Relaxed surfaces of AlGaSe2 (R3m)

Miller indices refer to the conventional cell with roughly a = 3.7 Å, c = 23.9 Å. A slab's termination, or an adsorbate's site, needn't be the most stable one. Unless it was free, the lattice is the bulk crystal's, which may come from another functional.

A (11-20) slab (7 Al, 7 Ga and 14 Se atoms), relaxed in r2SCAN+rVV10:
28
Lattice="6.4426 0 0 2.1475 7.9248 0 0 0 25.099" pbc="T T F"
Se 6.419 6.809 6.73
Se 4.224 3.688 6.781
Al 6.124 0.052 7.368
Ga 6.119 2.526 7.373
Al 5.462 7.881 8.646
Ga 3.295 2.46 8.674
Se 1.172 3.724 8.812
Se 3.303 6.735 8.776
Se 4.343 3.604 10.648
Se 6.495 6.829 10.643
Ga 6.515 2.47 10.683
Al 2.231 7.9 10.674
Ga 3.297 2.457 12.549
Se 1.139 3.651 12.549
Se 3.291 6.774 12.549
Al 5.447 7.915 12.549
Ga 6.515 2.47 14.416
Al 2.231 7.9 14.425
Se 4.343 3.604 14.451
Se 6.495 6.829 14.456
Se 1.172 3.724 16.287
Se 3.303 6.735 16.323
Ga 3.295 2.46 16.425
Al 5.462 7.881 16.453
Al 6.124 0.052 17.731
Ga 6.119 2.526 17.726
Se 4.224 3.688 18.318
Se 6.419 6.809 18.369

A (11-20) slab (10 Al, 10 Ga and 20 Se atoms), relaxed in r2SCAN+rVV10 with the first 16 atoms held:
40
Lattice="6.4426 0 0 2.1475 7.9248 0 0 0 30.6785" pbc="T T F"
Al 3.221 0 12.549
Ga 3.221 2.477 12.549
Se 1.074 3.653 12.549
Se 3.221 6.797 12.549
Al 0 0 14.409
Ga 6.443 2.477 14.409
Se 4.295 3.653 14.409
Se 6.443 6.797 14.409
Al 3.221 0 16.269
Ga 3.221 2.477 16.269
Se 1.074 3.653 16.269
Se 3.221 6.797 16.269
Al 0 0 18.129
Ga 6.443 2.477 18.129
Se 4.295 3.653 18.129
Se 6.443 6.797 18.129
Se 6.346 6.828 6.721
Se 4.157 3.701 6.778
Al 6.056 0.066 7.356
Ga 6.055 2.542 7.361
Al 5.386 7.892 8.638
Ga 3.223 2.471 8.668
Se 1.102 3.74 8.806
Se 3.228 6.744 8.768
Se 4.275 3.61 10.643
Se 6.42 6.849 10.637
Ga 6.452 2.481 10.676
Al 2.163 7.911 10.666
Ga 3.23 2.481 20.002
Se 1.053 3.61 20.036
Se 3.199 6.849 20.042
Al 5.384 7.911 20.013
Se 4.323 3.74 21.873
Se 6.449 6.744 21.911
Ga 6.444 2.471 22.01
Al 2.164 7.892 22.04
Al 2.835 0.066 23.322
Ga 2.834 2.542 23.317
Se 7.378 3.701 23.9
Se 3.125 6.828 23.957
